Relaxed surfaces of Ag2CdSiTe2S2 (C2)

Miller indices refer to the conventional cell with roughly a = 13.3 Å, b = 5.9 Å, c = 5.9 Å, beta = 114.3°. A slab's termination, or an adsorbate's site, needn't be the most stable one. Unless it was free, the lattice is the bulk crystal's, which may come from another functional.

A (100) slab (4 Ag, 2 Cd, 4 S, 2 Si and 4 Te atoms), relaxed in RPBE:
16
Lattice="6.0766 0 0 0 6.0189 0 0 0 26.7984" pbc="T T F"
Ag 5.846 0.177 8.359
Te 1.312 2.293 8.602
S 4.346 4.448 9.025
Cd 2.887 0.423 10.235
Si 5.729 3.381 10.306
S 4.667 1.99 11.592
Te 1.156 4.769 11.882
Ag 3.052 3.183 13.248
Ag 0.014 0.785 13.55
Te 4.194 5.219 14.916
S 1.628 1.979 15.206
Si 2.69 0.587 16.492
Cd 5.926 3.545 16.564
S 1.308 5.539 17.773
Te 4.351 1.676 18.196
Ag 2.808 3.791 18.44

A (100) slab with H added as an adsorbate (4 Ag, 2 Cd, 1 H, 4 S, 2 Si and 4 Te atoms, net moment 1 μB), relaxed in RPBE with the first 11 atoms held:
17
Lattice="0 6.0189 0 -6.0766 0 0 0 0 26.7984" pbc="T T F"
Ag -0.23 0.177 7.109
Te -4.764 2.293 7.352
S -1.73 4.448 7.775
Cd -3.189 0.423 8.985
Si -0.348 3.381 9.056
S -1.41 1.99 10.342
Te -4.92 4.769 10.632
Ag -3.024 3.183 11.998
Ag -6.062 0.785 12.3
Te -1.882 5.219 13.666
S -4.448 1.979 13.956
Si -3.376 0.596 15.197
Cd -0.027 3.719 15.461
H -2.367 1.385 16.033
S -4.622 5.61 16.607
Ag -2.89 4.189 17.523
Te -0.947 2.454 17.847

A (100) slab with H added as an adsorbate (4 Ag, 2 Cd, 1 H, 4 S, 2 Si and 4 Te atoms, net moment 0.3 μB), relaxed in RPBE with the first 11 atoms held:
17
Lattice="0 6.0189 0 -6.0766 0 0 0 0 26.7984" pbc="T T F"
Ag -0.23 0.177 7.109
Te -4.764 2.293 7.352
S -1.73 4.448 7.775
Cd -3.189 0.423 8.985
Si -0.348 3.381 9.056
S -1.41 1.99 10.342
Te -4.92 4.769 10.632
Ag -3.024 3.183 11.998
Ag -6.062 0.785 12.3
Te -1.882 5.219 13.666
S -4.448 1.979 13.956
Si -3.407 0.574 15.223
Cd -0.109 3.536 15.362
S -4.61 5.37 16.517
Te -1.885 1.743 16.983
Ag -2.433 4.625 17.437
H -0.964 4.356 18.114

A (100) slab (4 Ag, 2 Cd, 4 S, 2 Si and 4 Te atoms), relaxed in RPBE with the first 11 atoms held:
16
Lattice="0 6.0189 0 -6.0766 0 0 0 0 26.7984" pbc="T T F"
Ag -0.23 0.177 7.109
Te -4.764 2.293 7.352
S -1.73 4.448 7.775
Cd -3.189 0.423 8.985
Si -0.348 3.381 9.056
S -1.41 1.99 10.342
Te -4.92 4.769 10.632
Ag -3.024 3.183 11.998
Ag -6.062 0.785 12.3
Te -1.882 5.219 13.666
S -4.448 1.979 13.956
Si -3.389 0.583 15.241
Cd -0.155 3.538 15.315
S -4.776 5.538 16.518
Te -1.734 1.674 16.949
Ag -3.289 3.783 17.191
